Relaxed point defects in BiTa3O9 (Pnma)

Each is one defect in a periodic cell, named by the atoms that it adds and removes. Nearby atoms may have rearranged, and its site needn't be the most stable one. Unless it was free, the lattice is the bulk crystal's, which may come from another functional.

O in place of one Bi atom (Bi7O73Ta24, charge -3), loosely relaxed in r2SCAN:
104
Lattice="6.5445 -7.6802 0 -6.5445 -7.6802 0 0 0 -12.5652" pbc="T T T"
Ta -6.448 -7.734 -12.557
O 0.213 -13.476 -12.409
Ta 0.238 -11.602 -12.412
O 0.498 -5.807 -12.299
O -1.82 -11.695 -12.003
O -1.837 -7.51 -12.011
O 4.665 -7.547 -12.023
Bi 3.092 -5.754 -11.995
O -1.817 -4.042 -11.977
O 1.94 -12.247 -11.063
O 2.64 -11.001 -10.656
O 0.177 -7.961 -10.597
O 0.203 -3.638 -10.589
O 0.155 -0.225 -10.587
O 0.023 -11.034 -10.521
O -3.891 -7.734 -10.459
O 2.676 -7.528 -10.504
O 2.683 -4.013 -10.497
O -2.057 -9.581 -10.138
O 4.634 -9.598 -10.089
O 4.543 -5.753 -10.118
Ta -1.932 -7.636 -9.966
Ta -1.872 -11.453 -9.865
Ta 4.697 -7.702 -9.868
O -2.122 -5.729 -9.931
Ta -1.78 -3.861 -9.945
Ta 1.396 -11.538 -9.058
Ta -5.081 -7.723 -8.994
Ta 1.4 -7.745 -8.993
Ta 1.437 -3.838 -8.96
O 1.446 -5.776 -8.851
O 1.475 -13.467 -8.793
O 1.233 -9.62 -8.585
O 1.198 -1.939 -8.589
O -0.578 -11.883 -8.411
O -0.593 -7.374 -8.433
O 5.951 -7.341 -8.391
O -0.565 -4.141 -8.396
O -3.139 -3.707 -8.364
O 3.444 -7.918 -8.271
O -3.101 -11.261 -8.237
O -3.082 -7.936 -8.224
O 1.414 -11.736 -6.86
Bi -0.297 -13.477 -6.758
O -5.142 -7.476 -6.795
O 1.418 -7.458 -6.836
Bi -0.319 -5.825 -6.806
O 1.425 -4.109 -6.821
O -2.801 -5.797 -6.551
O 3.767 -5.766 -6.558
Ta -3.26 -3.887 -6.36
Ta -3.278 -7.734 -6.29
Ta 3.281 -7.715 -6.294
Ta 3.287 -3.882 -6.254
O 2.956 -9.62 -6.099
O -3.707 -9.632 -5.992
O -1.385 -11.256 -5.762
O -1.389 -7.967 -5.752
O 5.18 -7.89 -5.762
O -1.377 -3.642 -5.786
Bi 0.321 -1.95 -5.673
Bi 0.326 -9.641 -5.586
O -3.426 -4.082 -4.381
O -3.406 -7.472 -4.305
O 3.125 -7.452 -4.338
O 3.142 -4.099 -4.289
O 0.566 -11.533 -4.242
O -5.945 -7.815 -4.208
O 0.562 -7.675 -4.232
O 0.584 -3.779 -4.216
O -1.333 -13.461 -3.864
O -1.358 -5.774 -3.877
O -1.141 -9.622 -3.777
O -1.221 -1.941 -3.843
Ta -1.423 -7.666 -3.582
Ta 5.141 -7.681 -3.58
Ta -1.443 -3.882 -3.624
Ta -1.38 -11.575 -3.515
O 1.78 -9.597 -2.981
Ta 1.844 -11.546 -2.717
O -4.751 -9.638 -2.733
Ta -4.67 -7.682 -2.673
Ta 1.843 -7.69 -2.709
Ta 1.859 -3.867 -2.685
O -4.521 -5.773 -2.46
O 2.098 -5.782 -2.357
O -2.684 -3.487 -2.166
O -2.662 -11.179 -2.085
O -2.663 -8.093 -2.123
O 3.863 -8.078 -2.139
O 6.359 -7.475 -1.977
O -0.175 -7.425 -1.97
O -0.187 -4.138 -1.98
O -0.144 -11.766 -1.945
O 1.844 -11.044 -0.748
O 1.862 -8.059 -0.642
O -4.684 -8.004 -0.625
O 1.88 -3.601 -0.584
Bi -2.802 -9.643 -0.363
Bi 3.687 -9.625 -0.396
O -0.453 -9.638 -0.274
O -0.409 -1.96 -0.264
Ta -0.007 -7.742 0
Ta 0.007 -3.932 -0.033

O in place of one Bi atom (Bi7O73Ta24, charge -5), loosely relaxed in r2SCAN:
104
Lattice="6.5445 -7.6802 0 -6.5445 -7.6802 0 0 0 -12.5652" pbc="T T T"
Ta 0.042 -7.74 -12.557
Ta 0.052 -3.821 -12.549
O 0.325 -5.747 -12.402
O 1.013 -13.479 -12.167
Bi 3.357 -5.794 -12.082
O -1.831 -7.534 -11.954
O -1.836 -3.965 -11.953
O -1.882 -11.48 -11.895
O 4.64 -7.752 -11.877
O 0.197 -11.418 -10.612
O 0.238 -7.858 -10.585
O -6.356 -7.812 -10.604
O 0.239 -3.645 -10.585
O 2.746 -11.179 -10.453
O -3.8 -8.006 -10.456
O 2.739 -7.623 -10.415
O 2.741 -3.886 -10.423
O 4.578 -5.764 -10.188
O -1.696 -9.589 -9.887
Ta -1.865 -7.64 -9.935
O -2.123 -5.757 -9.898
Ta -1.868 -3.871 -9.933
Ta -1.815 -11.454 -9.825
O 4.853 -9.613 -9.842
Ta 4.728 -7.75 -9.807
Ta 1.5 -11.506 -9.04
Ta -5.044 -7.697 -9.045
Ta 1.441 -7.707 -8.958
O -4.882 -5.759 -9.036
Ta 1.448 -3.808 -8.963
O 1.568 -5.756 -8.834
O 1.207 -9.609 -8.559
O 1.212 -1.907 -8.557
O -0.536 -11.943 -8.39
O -0.541 -7.314 -8.409
O 6.008 -7.245 -8.386
O -0.538 -4.202 -8.41
O -3.054 -11.263 -8.184
O -3.039 -7.883 -8.208
O 3.484 -7.932 -8.178
O -3.045 -3.646 -8.206
O 1.439 -11.837 -6.853
O -5.103 -7.362 -6.856
O 1.41 -7.446 -6.806
Bi -0.351 -5.748 -6.792
O 1.414 -4.07 -6.81
Bi -0.3 -13.437 -6.705
O -2.776 -5.758 -6.489
O 3.718 -5.757 -6.5
Ta 3.27 -11.514 -6.277
Ta -3.27 -7.672 -6.282
Ta 3.264 -7.672 -6.247
Ta 3.268 -3.835 -6.25
O -3.711 -9.592 -5.984
O 2.836 -9.604 -5.986
O -1.392 -11.268 -5.756
O -1.374 -7.918 -5.759
O 5.149 -7.931 -5.757
O -1.377 -3.604 -5.761
Bi 0.317 -9.57 -5.663
Bi 0.334 -1.942 -5.649
O -5.942 -7.777 -4.264
O -3.373 -7.45 -4.301
O 3.141 -7.422 -4.286
O -3.38 -4.067 -4.3
O 3.145 -4.099 -4.288
O 0.603 -11.398 -4.249
O 0.603 -7.77 -4.217
O 0.597 -3.773 -4.23
O -1.288 -13.437 -3.894
O -1.291 -5.762 -3.884
O -1.215 -9.592 -3.809
O -1.208 -1.928 -3.807
Ta -1.402 -11.537 -3.564
Ta -1.404 -7.654 -3.569
Ta 5.147 -7.659 -3.574
Ta -1.402 -3.871 -3.575
O -4.68 -9.622 -2.886
O 1.867 -9.577 -2.8
Ta 1.853 -11.529 -2.67
Ta -4.687 -7.684 -2.674
Ta 1.884 -7.673 -2.658
Ta 1.876 -3.839 -2.665
O -4.552 -5.764 -2.517
O 2.104 -5.754 -2.361
O -2.646 -11.167 -2.091
O -2.654 -8.016 -2.092
O 3.909 -8.017 -2.093
O -2.655 -3.523 -2.094
O -0.129 -15.186 -2.047
O -0.141 -11.709 -2.033
O -0.145 -7.439 -1.985
O -0.146 -4.068 -1.99
O 1.768 -11.206 -0.68
O -4.781 -8.059 -0.696
O 1.903 -7.932 -0.586
O 1.886 -3.519 -0.608
O -1.161 -13.473 -0.483
Bi 3.708 -9.749 -0.334
O -0.434 -9.598 -0.271
Bi -2.84 -9.479 -0.319
O -0.463 -1.91 -0.273
Ta 0.002 -15.097 -0.014
Ta 0.027 -11.87 -0.002

O in place of one Bi atom (Bi7O73Ta24, charge -2, atomic moments summing to 0.9 μB), loosely relaxed in r2SCAN:
104
Lattice="6.5445 -7.6802 0 -6.5445 -7.6802 0 0 0 -12.5652" pbc="T T T"
O 0.184 -13.397 -12.467
Ta -6.401 -7.597 -12.469
O 0.497 -5.737 -12.306
O -1.887 -11.659 -12.027
O 4.708 -7.529 -11.996
Bi 3.093 -5.778 -11.965
O -1.84 -4.022 -12.003
O -1.801 -7.494 -11.943
O -4.349 -6.941 -11.566
O 0.161 -11.285 -10.599
O 0.22 -7.9 -10.576
O -3.922 -7.766 -10.567
O 0.193 -3.62 -10.598
O 2.7 -11.322 -10.473
O 2.714 -7.557 -10.477
O 2.689 -3.988 -10.509
O 0.13 -0.206 -10.51
O -1.958 -9.587 -10.099
O 4.689 -9.59 -10.065
O 4.531 -5.751 -10.132
Ta -1.904 -3.876 -9.958
Ta -1.841 -11.481 -9.86
Ta -1.752 -7.642 -9.912
O -2.1 -5.776 -9.916
Ta 4.691 -7.722 -9.833
O 1.558 -13.446 -9.053
Ta 1.487 -11.497 -9.016
Ta 1.414 -3.824 -8.997
Ta 1.445 -7.713 -8.94
O 1.496 -5.767 -8.86
Ta -5.231 -7.666 -8.846
O 1.193 -9.605 -8.58
O 1.235 -1.917 -8.639
O -0.572 -11.902 -8.402
O -0.548 -7.361 -8.381
O -0.567 -4.168 -8.418
O -3.087 -11.287 -8.261
O -3.145 -7.865 -8.33
O 5.939 -7.28 -8.324
O 3.449 -7.944 -8.222
O -3.065 -3.598 -8.231
O 1.436 -11.834 -6.868
O 1.42 -7.457 -6.804
O -5.125 -7.399 -6.824
Bi -0.322 -5.657 -6.765
O 1.414 -4.068 -6.84
Bi -0.359 -13.28 -6.626
O -2.755 -5.734 -6.559
O 3.75 -5.748 -6.534
Ta -3.294 -11.445 -6.286
Ta 3.261 -11.449 -6.294
Ta -3.222 -7.612 -6.347
Ta 3.301 -7.618 -6.251
O -3.622 -9.568 -6.087
O 2.831 -9.589 -5.999
O -1.377 -11.309 -5.776
O -1.373 -7.906 -5.777
O 5.141 -7.971 -5.725
O -1.391 -3.581 -5.748
Bi 0.344 -9.483 -5.647
Bi 0.328 -1.888 -5.514
O -3.427 -7.453 -4.366
O 3.115 -7.443 -4.287
O -3.417 -4.078 -4.318
O 3.124 -4.059 -4.333
O 0.581 -11.472 -4.245
O -5.997 -7.658 -4.231
O 0.565 -7.724 -4.208
O 0.544 -3.885 -4.227
O -1.368 -13.432 -3.865
O -1.379 -5.768 -3.856
O -1.193 -9.591 -3.837
O -1.134 -1.92 -3.764
Ta -1.402 -11.528 -3.586
Ta -1.458 -7.656 -3.588
Ta -1.441 -3.879 -3.575
Ta 5.124 -7.643 -3.52
O -4.793 -9.621 -3.019
O 1.756 -9.592 -2.809
Ta 1.847 -11.542 -2.705
Ta -4.717 -7.671 -2.722
Ta 1.849 -7.679 -2.667
Ta 1.834 -3.853 -2.709
O -4.527 -5.772 -2.434
O 2.089 -5.757 -2.361
O -2.686 -11.113 -2.136
O -2.7 -8.07 -2.144
O 3.856 -8.067 -2.087
O -2.689 -3.436 -2.128
O -0.19 -15.123 -1.955
O -0.189 -11.72 -1.995
O -0.197 -7.396 -1.967
O -0.196 -4.104 -1.964
O -4.768 -8.225 -0.766
O 1.855 -3.489 -0.659
O 1.846 -11.182 -0.644
O 1.86 -7.981 -0.591
Bi -2.834 -9.647 -0.408
Bi 3.69 -9.633 -0.354
O -0.459 -9.577 -0.286
O -0.466 -1.902 -0.224
Ta 0.086 -11.468 0.001
Ta 0.006 -7.598 -0.016
Ta -0.004 -3.797 -0.005

O in place of one Bi atom (Bi7O73Ta24, charge -4, atomic moments summing to 0.9 μB), loosely relaxed in r2SCAN:
104
Lattice="6.5445 -7.6802 0 -6.5445 -7.6802 0 0 0 -12.5652" pbc="T T T"
Ta 0.042 -7.752 -12.552
Ta 0.054 -3.847 -12.551
O 0.325 -5.76 -12.403
O 1.012 -13.463 -12.17
O -1.83 -7.563 -11.964
Bi 3.323 -5.783 -12.05
O -1.842 -3.927 -11.969
O -1.892 -11.478 -11.896
O 4.621 -7.754 -11.89
O 0.196 -11.423 -10.615
O 0.239 -7.859 -10.588
O -6.362 -7.789 -10.615
O 0.234 -3.656 -10.592
O 2.745 -11.181 -10.454
O -3.802 -8.008 -10.457
O 2.735 -7.608 -10.414
O 2.738 -3.898 -10.424
O 4.58 -5.763 -10.193
O -1.689 -9.592 -9.884
O 4.857 -9.605 -9.861
Ta -1.87 -7.645 -9.936
O -2.107 -5.754 -9.933
Ta -1.871 -3.867 -9.93
Ta -1.82 -11.454 -9.816
Ta 4.72 -7.746 -9.798
Ta 1.499 -11.506 -9.034
Ta -5.045 -7.693 -9.04
Ta 1.434 -7.704 -8.954
O -4.879 -5.758 -9.041
Ta 1.441 -3.809 -8.96
O 1.563 -5.756 -8.837
O 1.205 -9.61 -8.562
O 1.207 -1.906 -8.566
O -0.536 -11.947 -8.391
O -0.546 -7.312 -8.411
O 6.007 -7.246 -8.388
O -0.544 -4.199 -8.41
O -3.057 -11.263 -8.184
O -3.041 -7.874 -8.213
O 3.482 -7.937 -8.176
O -3.045 -3.643 -8.208
O 1.437 -11.836 -6.854
O -5.104 -7.365 -6.859
O 1.405 -7.448 -6.806
Bi -0.356 -5.75 -6.789
O 1.411 -4.069 -6.813
Bi -0.308 -13.435 -6.701
O -2.778 -5.756 -6.489
O 3.716 -5.759 -6.497
Ta 3.268 -11.513 -6.28
Ta -3.271 -7.673 -6.285
Ta 3.263 -3.835 -6.251
Ta 3.259 -7.671 -6.246
O -3.71 -9.591 -5.985
O 2.826 -9.604 -5.979
O -1.393 -11.274 -5.751
O -1.374 -7.915 -5.753
O 5.146 -7.934 -5.754
O -1.377 -3.602 -5.756
Bi 0.315 -9.569 -5.678
Bi 0.325 -1.941 -5.674
O 0.609 -11.395 -4.25
O -5.935 -7.785 -4.267
O -3.374 -7.446 -4.302
O 3.145 -7.422 -4.278
O -3.374 -4.071 -4.298
O 3.146 -4.1 -4.284
O 0.609 -7.783 -4.214
O 0.606 -3.76 -4.229
O -1.279 -13.439 -3.896
O -1.28 -5.763 -3.879
O -1.217 -9.595 -3.803
O -1.2 -1.927 -3.804
Ta -1.401 -11.538 -3.568
Ta -1.399 -7.656 -3.57
Ta 5.15 -7.661 -3.579
Ta -1.393 -3.87 -3.581
O -4.687 -9.619 -2.837
O 1.858 -9.583 -2.773
Ta 1.861 -11.531 -2.688
Ta -4.682 -7.676 -2.693
Ta 1.883 -7.672 -2.66
Ta 1.877 -3.844 -2.67
O -4.538 -5.761 -2.502
O 2.101 -5.758 -2.345
O -2.645 -11.178 -2.088
O -2.657 -8.014 -2.095
O 3.91 -8.03 -2.091
O -2.653 -3.507 -2.1
O -0.126 -15.166 -2.048
O -0.129 -11.719 -2.029
O -0.139 -7.453 -1.978
O -0.144 -4.07 -1.989
O 1.799 -11.215 -0.662
O -4.773 -8.03 -0.682
O 1.912 -7.953 -0.576
O 1.883 -3.523 -0.596
O -1.151 -13.471 -0.443
Bi 3.726 -9.73 -0.366
O -0.41 -9.627 -0.269
Bi -2.845 -9.487 -0.338
O -0.452 -1.895 -0.29
Ta -0.004 -15.111 -0.016
Ta 0.007 -11.834 -0.003

Ta in place of one O atom (Bi8O71Ta25, charge +1), loosely relaxed in r2SCAN:
104
Lattice="6.5445 -7.6802 0 -6.5445 -7.6802 0 0 0 -12.5652" pbc="T T T"
Ta -0.033 -11.514 -12.506
Ta -0.018 -7.679 -12.547
Ta 6.511 -7.688 -12.505
Ta -0.016 -3.844 -12.546
O 0.23 -13.441 -12.405
Bi -3.606 -5.758 -12.412
O 0.46 -5.761 -12.327
O -1.937 -11.628 -12.004
O 4.607 -7.574 -12.005
O -1.872 -7.381 -12.016
Bi 3.003 -5.76 -11.989
O -1.872 -4.141 -12.015
O 0.173 -11.318 -10.589
O 0.166 -7.934 -10.6
O 0.167 -3.588 -10.6
O 0.173 -0.202 -10.588
O 2.704 -11.394 -10.431
O -3.841 -7.802 -10.432
O 2.657 -7.442 -10.435
O 2.658 -4.079 -10.435
O 4.599 -5.76 -10.162
O -1.906 -9.626 -10.12
O 4.64 -9.574 -10.118
Ta -1.897 -7.686 -9.884
O -2.008 -5.76 -9.885
Ta -1.897 -3.833 -9.884
Ta -1.873 -11.496 -9.816
Ta 4.671 -7.704 -9.815
Ta 1.465 -11.509 -8.989
Ta -5.079 -7.69 -8.989
Ta 1.39 -7.72 -8.963
Ta 1.391 -3.799 -8.963
O 1.519 -13.44 -8.909
O 1.329 -5.76 -8.747
O 1.191 -9.608 -8.544
O 1.191 -1.911 -8.546
O -0.595 -11.856 -8.375
O -0.597 -7.464 -8.366
O 5.95 -7.343 -8.374
O -0.597 -4.055 -8.366
O 3.461 -11.286 -8.183
O -3.123 -11.246 -8.221
O 3.421 -7.953 -8.221
O -3.084 -7.917 -8.184
Bi -0.303 -5.759 -6.887
O 1.393 -11.775 -6.799
O 1.381 -7.477 -6.796
O -5.151 -7.424 -6.797
O 1.38 -4.042 -6.798
Bi -0.366 -13.44 -6.737
O -2.788 -5.76 -6.519
O 3.69 -5.76 -6.537
Ta -3.269 -7.66 -6.265
Ta 3.259 -7.683 -6.255
Ta -3.271 -3.859 -6.264
Ta 3.259 -3.835 -6.255
Bi 0.397 -9.656 -5.961
Bi 0.399 -1.863 -5.961
O -3.765 -9.576 -5.937
O 2.779 -9.625 -5.936
O -1.427 -11.246 -5.738
O -1.42 -8.007 -5.686
O 5.118 -7.953 -5.739
O -1.421 -3.513 -5.684
O 3.118 -7.379 -4.296
O -3.478 -7.243 -4.271
O -3.482 -4.285 -4.272
O 3.119 -4.14 -4.296
O 0.553 -11.15 -4.19
O -5.991 -8.051 -4.189
O 0.65 -8.101 -4.18
O 0.652 -3.419 -4.181
O -1.15 -13.441 -4.052
O -1.178 -5.759 -3.96
Ta -1.432 -11.573 -3.587
O -1.519 -9.651 -3.562
Ta -1.283 -7.774 -3.64
Ta 5.111 -7.628 -3.586
Ta -1.279 -3.747 -3.641
O -1.52 -1.87 -3.563
Ta -2.979 -5.762 -2.771
Ta 1.876 -7.645 -2.684
Ta 1.878 -3.877 -2.684
Ta 1.714 -11.423 -2.65
Ta -4.832 -7.78 -2.648
O -4.328 -9.632 -2.537
O 2.216 -9.57 -2.539
O 1.967 -5.761 -2.421
O -2.651 -7.733 -2.112
O -2.647 -3.79 -2.115
O -0.156 -15.051 -1.991
O -0.155 -11.832 -1.992
O -2.661 -11.497 -2.033
O 3.882 -7.706 -2.033
O -0.116 -7.44 -1.996
O -0.113 -4.078 -1.996
O 1.812 -11.244 -0.557
Bi -2.95 -9.718 -0.553
Bi 3.595 -9.482 -0.554
O -4.733 -7.957 -0.555
O 1.874 -7.937 -0.541
O 1.876 -3.586 -0.54
O -0.46 -9.591 -0.308
O -0.46 -1.931 -0.307

Ta in place of one O atom (Bi8O71Ta25, charge +3), loosely relaxed in r2SCAN:
104
Lattice="6.5445 -7.6802 0 -6.5445 -7.6802 0 0 0 -12.5652" pbc="T T T"
Ta -0.023 -11.502 -12.563
Ta 6.521 -7.694 -12.562
O 0.43 -13.44 -12.293
Bi -3.685 -5.76 -12.302
O 0.536 -5.76 -12.281
Bi 2.917 -5.76 -12.137
O -1.877 -11.727 -12.026
O 4.665 -7.476 -12.027
O -1.801 -7.273 -11.924
O -1.8 -4.25 -11.923
O 0.161 -11.196 -10.602
O 0.217 -7.996 -10.63
O 0.22 -3.524 -10.631
O 0.159 -0.326 -10.602
O 2.676 -7.351 -10.485
O 2.678 -4.172 -10.485
O 2.713 -12.049 -10.359
O -3.832 -7.154 -10.36
O -2.188 -9.61 -10.222
O 4.352 -9.593 -10.221
Ta -1.754 -7.766 -9.963
O 4.721 -5.761 -9.996
Ta -1.752 -3.755 -9.963
Ta -1.88 -11.51 -9.881
Ta 4.663 -7.691 -9.881
Ta 1.312 -11.419 -8.952
Ta -5.234 -7.783 -8.952
Ta 1.433 -7.67 -9.009
Ta 1.435 -3.851 -9.009
O 1.143 -13.442 -8.891
Ta -3.29 -5.761 -8.787
O 1.425 -5.76 -8.71
O 1.229 -9.551 -8.598
O 1.231 -1.97 -8.599
O -0.578 -7.334 -8.456
O -0.576 -4.181 -8.455
O -0.634 -11.656 -8.347
O -3.132 -11.273 -8.267
O 3.423 -11.308 -8.271
O -3.121 -7.895 -8.271
O 3.411 -7.926 -8.267
O 5.909 -7.548 -8.347
Bi -0.347 -13.44 -6.791
O 1.398 -11.788 -6.847
O 1.386 -7.475 -6.794
O -5.147 -7.416 -6.846
O -2.84 -5.761 -6.807
Bi -0.234 -5.759 -6.766
O 1.387 -4.047 -6.796
O 3.713 -5.76 -6.588
Ta 3.264 -7.645 -6.305
Ta 3.264 -3.874 -6.305
Ta 3.234 -11.42 -6.209
Ta -3.311 -7.78 -6.208
O -3.704 -9.609 -6.006
O 2.843 -9.592 -6.006
Bi 0.236 -9.575 -5.763
O -1.415 -7.862 -5.778
O -1.414 -3.662 -5.777
Bi 0.235 -1.946 -5.765
O -1.401 -11.316 -5.744
O 5.143 -7.886 -5.745
O -3.444 -7.368 -4.314
O 3.112 -7.414 -4.326
O -3.443 -4.153 -4.314
O 3.113 -4.108 -4.326
O 0.61 -11.256 -4.191
O -5.935 -7.946 -4.191
O 0.595 -7.933 -4.196
O 0.595 -3.588 -4.196
O -1.226 -5.761 -3.973
O -1.219 -13.441 -3.948
O -1.366 -9.584 -3.814
O -1.366 -1.938 -3.814
Ta -1.401 -11.544 -3.603
Ta 5.142 -7.659 -3.603
Ta -1.412 -7.642 -3.572
Ta -1.411 -3.88 -3.573
Ta 1.841 -11.536 -2.687
Ta -4.705 -7.666 -2.687
Ta 1.869 -7.65 -2.735
Ta 1.87 -3.872 -2.734
O -4.583 -9.601 -2.498
O 1.961 -9.6 -2.499
O 2.05 -5.761 -2.359
O -4.506 -5.761 -2.307
O -2.657 -11.284 -2.11
O -2.664 -7.887 -2.086
O 3.886 -7.916 -2.11
O -2.664 -3.634 -2.087
O -0.148 -15.122 -1.978
O -0.146 -11.758 -1.978
O -0.15 -7.389 -1.987
O -0.15 -4.132 -1.987
Bi -2.974 -9.658 -0.565
Bi 3.571 -9.542 -0.565
O 1.896 -7.894 -0.555
O 1.898 -3.628 -0.556
O 1.881 -11.302 -0.508
O -4.665 -7.899 -0.507
O -0.455 -9.571 -0.292
O -0.453 -1.95 -0.292
Ta 0.024 -7.672 -0.04
Ta 0.025 -3.845 -0.041

Ta in place of one O atom (Bi8O71Ta25, charge +5), loosely relaxed in r2SCAN:
104
Lattice="6.5445 -7.6802 0 -6.5445 -7.6802 0 0 0 -12.5652" pbc="T T T"
O -4.643 -8.367 -12.364
O 0.45 -13.481 -12.289
O 0.482 -5.732 -12.196
Bi 2.888 -5.858 -12.061
O -1.863 -11.723 -12.01
O -1.846 -7.406 -11.984
Bi -3.62 -5.475 -12.017
O 4.754 -7.441 -11.919
O -1.823 -4.105 -11.918
Ta -4.616 -9.473 -10.737
O 0.089 -11.162 -10.568
O 0.144 -8.022 -10.573
O 0.301 -3.321 -10.639
O 2.684 -11.479 -10.542
O 2.692 -7.595 -10.513
O 2.62 -3.781 -10.465
O 0.238 -0.42 -10.527
O -2.566 -9.45 -10.401
O 4.617 -9.579 -10.053
O -2.221 -5.8 -10.019
O 4.396 -5.69 -10.042
Ta -1.856 -11.533 -9.887
Ta -1.768 -7.624 -9.898
Ta -1.871 -3.771 -9.854
Ta 4.669 -7.694 -9.825
O 1.608 -13.456 -9.341
Ta 1.406 -11.491 -8.996
Ta 1.434 -7.762 -8.988
O 1.569 -5.816 -8.973
Ta 1.396 -3.976 -8.854
Ta -5.2 -7.535 -8.841
O 1.378 -1.935 -8.763
O 1.204 -9.633 -8.555
O -0.567 -4.264 -8.473
O -0.554 -11.923 -8.423
O -3.081 -7.828 -8.361
O -0.544 -7.344 -8.404
O 5.928 -7.223 -8.387
O 3.443 -11.273 -8.274
O -3.044 -11.295 -8.239
O 3.436 -7.949 -8.246
O 1.44 -11.904 -6.923
O 1.396 -7.459 -6.834
O -5.114 -7.331 -6.821
O 1.398 -4.085 -6.832
Bi -0.435 -13.38 -6.593
O -2.73 -5.769 -6.592
Bi -0.413 -5.819 -6.613
O 3.716 -5.749 -6.519
Ta -3.242 -7.701 -6.407
Ta -3.266 -11.477 -6.276
Ta 3.265 -7.663 -6.275
Ta -3.277 -3.856 -6.298
O -3.719 -9.573 -6.092
O 2.813 -9.625 -6.029
Bi 0.41 -9.561 -5.859
O 5.133 -7.909 -5.752
O -1.39 -3.626 -5.771
Bi 0.252 -1.952 -5.774
O -1.391 -11.244 -5.7
O -1.375 -7.959 -5.722
O -3.394 -7.362 -4.424
O -5.94 -7.939 -4.29
O 3.123 -7.453 -4.29
O -3.433 -4.118 -4.322
O 3.106 -4.051 -4.324
O 0.595 -11.151 -4.17
O 0.587 -8.045 -4.159
O 0.605 -3.505 -4.18
O -1.144 -5.747 -4.02
O -1.178 -13.451 -3.946
O -1.361 -1.918 -3.78
Ta -1.404 -11.539 -3.596
Ta 5.132 -7.67 -3.583
Ta -1.41 -7.639 -3.604
Ta -1.429 -3.864 -3.598
O -1.545 -9.58 -3.445
Ta -4.632 -7.594 -2.929
Ta 1.862 -11.537 -2.71
Ta 1.865 -7.656 -2.701
Ta 1.865 -3.868 -2.714
O -4.47 -9.513 -2.477
O 1.999 -9.59 -2.384
O -4.607 -5.755 -2.396
O 1.952 -5.75 -2.431
O -2.698 -11.528 -2.09
O 3.929 -7.85 -2.057
O -2.744 -7.62 -2.101
O -2.661 -3.641 -2.089
O 0.002 -15.193 -1.958
O -0.162 -11.737 -1.962
O -0.173 -7.412 -1.965
O -0.162 -4.129 -1.992
Bi -2.757 -9.598 -0.938
Bi 3.527 -9.575 -0.558
O 1.916 -11.402 -0.531
O 1.918 -7.77 -0.545
O 1.872 -3.551 -0.535
O -0.291 -9.585 -0.278
O -0.515 -1.936 -0.303
Ta 0.007 -3.836 -0.086
Ta -0.035 -11.52 -0.006
Ta 6.528 -7.685 -0.033
Ta -0.022 -7.647 -0.018

Ta in place of one O atom (Bi8O71Ta25, charge +7), loosely relaxed in r2SCAN:
104
Lattice="6.5445 -7.6802 0 -6.5445 -7.6802 0 0 0 -12.5652" pbc="T T T"
Ta -0.038 -11.509 -12.549
O -4.574 -8.347 -12.53
O 0.497 -13.467 -12.279
O 0.537 -5.712 -12.241
Bi 2.9 -5.846 -12.083
Bi -3.638 -5.454 -12.136
O -1.855 -11.733 -11.983
O -1.815 -7.386 -11.997
O -1.828 -4.092 -11.911
O 4.84 -7.47 -11.815
Ta -4.642 -9.738 -11.03
O -5.916 -8.155 -10.618
O 0.122 -8.029 -10.558
O 0.269 -3.426 -10.601
O 2.679 -11.559 -10.529
O 0.089 -11.184 -10.539
O -2.76 -9.378 -10.542
O 2.634 -7.552 -10.494
O 2.639 -3.943 -10.432
O 4.686 -9.594 -10.062
O -2.211 -5.821 -10.019
O 4.462 -5.732 -9.978
Ta -1.835 -11.605 -9.865
Ta -1.775 -7.618 -9.921
Ta 4.516 -7.736 -9.788
Ta -1.892 -3.799 -9.831
O 1.528 -13.536 -9.28
Ta 1.409 -11.546 -8.982
O 1.523 -1.962 -8.96
Ta 1.356 -7.797 -8.942
O 1.525 -5.842 -8.879
Ta -5.303 -7.613 -8.762
Ta 1.376 -4.007 -8.839
O 1.17 -9.673 -8.545
O -3.198 -7.817 -8.452
O -0.543 -11.952 -8.386
O -0.605 -7.392 -8.381
O 5.891 -7.39 -8.407
O -0.589 -4.258 -8.432
O -2.995 -11.261 -8.25
O 3.422 -11.263 -8.269
O 3.343 -7.993 -8.225
O 1.443 -11.924 -6.886
O 1.354 -7.485 -6.799
O -5.135 -7.392 -6.825
O 1.406 -4.041 -6.838
O -2.72 -5.754 -6.616
Bi -0.397 -5.744 -6.584
O 3.713 -5.73 -6.556
Bi -0.449 -13.287 -6.515
Ta -3.188 -7.636 -6.432
Ta 3.25 -11.473 -6.272
Ta -3.252 -11.391 -6.327
Ta 3.242 -7.584 -6.248
O -3.677 -9.541 -6.116
O 2.803 -9.609 -6.002
Bi 0.426 -9.539 -5.855
O -1.397 -3.62 -5.767
Bi 0.21 -1.898 -5.783
O -1.372 -11.27 -5.692
O -1.379 -7.963 -5.724
O 5.094 -7.922 -5.74
O -3.422 -7.36 -4.461
O 3.132 -4.081 -4.369
O -5.96 -7.92 -4.298
O 3.105 -7.406 -4.276
O -3.419 -4.107 -4.304
O 0.616 -3.519 -4.263
O 0.584 -11.146 -4.144
O 0.576 -8.039 -4.142
O -1.165 -13.442 -3.959
O -1.124 -5.734 -4.021
O -1.344 -1.912 -3.759
Ta -1.406 -11.535 -3.564
Ta 5.123 -7.652 -3.576
Ta -1.405 -7.616 -3.628
Ta -1.424 -3.847 -3.595
O -1.578 -9.576 -3.409
Ta -4.65 -7.586 -2.942
Ta 1.9 -3.858 -2.858
Ta 1.86 -11.522 -2.703
Ta 1.859 -7.628 -2.687
O -4.469 -9.544 -2.504
O 2.039 -9.576 -2.403
O -4.624 -5.749 -2.399
O 1.942 -5.721 -2.38
O -2.757 -11.539 -2.074
O -2.75 -7.559 -2.142
O -2.623 -3.672 -2.063
O 0 -15.193 -1.963
O 3.933 -7.813 -2.044
O -0.184 -7.42 -1.952
O -0.057 -4.055 -2.005
O -0.184 -11.732 -1.938
Bi -2.69 -9.496 -1.034
Bi 3.537 -9.55 -0.579
O 1.923 -11.379 -0.544
O 1.938 -7.771 -0.539
O -0.495 -1.927 -0.253
O -0.244 -9.582 -0.244
Ta -0.063 -3.856 -0.1
O 1.833 -3.266 -0.112
Ta -6.502 -7.676 -0.037
Ta 0.01 -7.649 -0.017
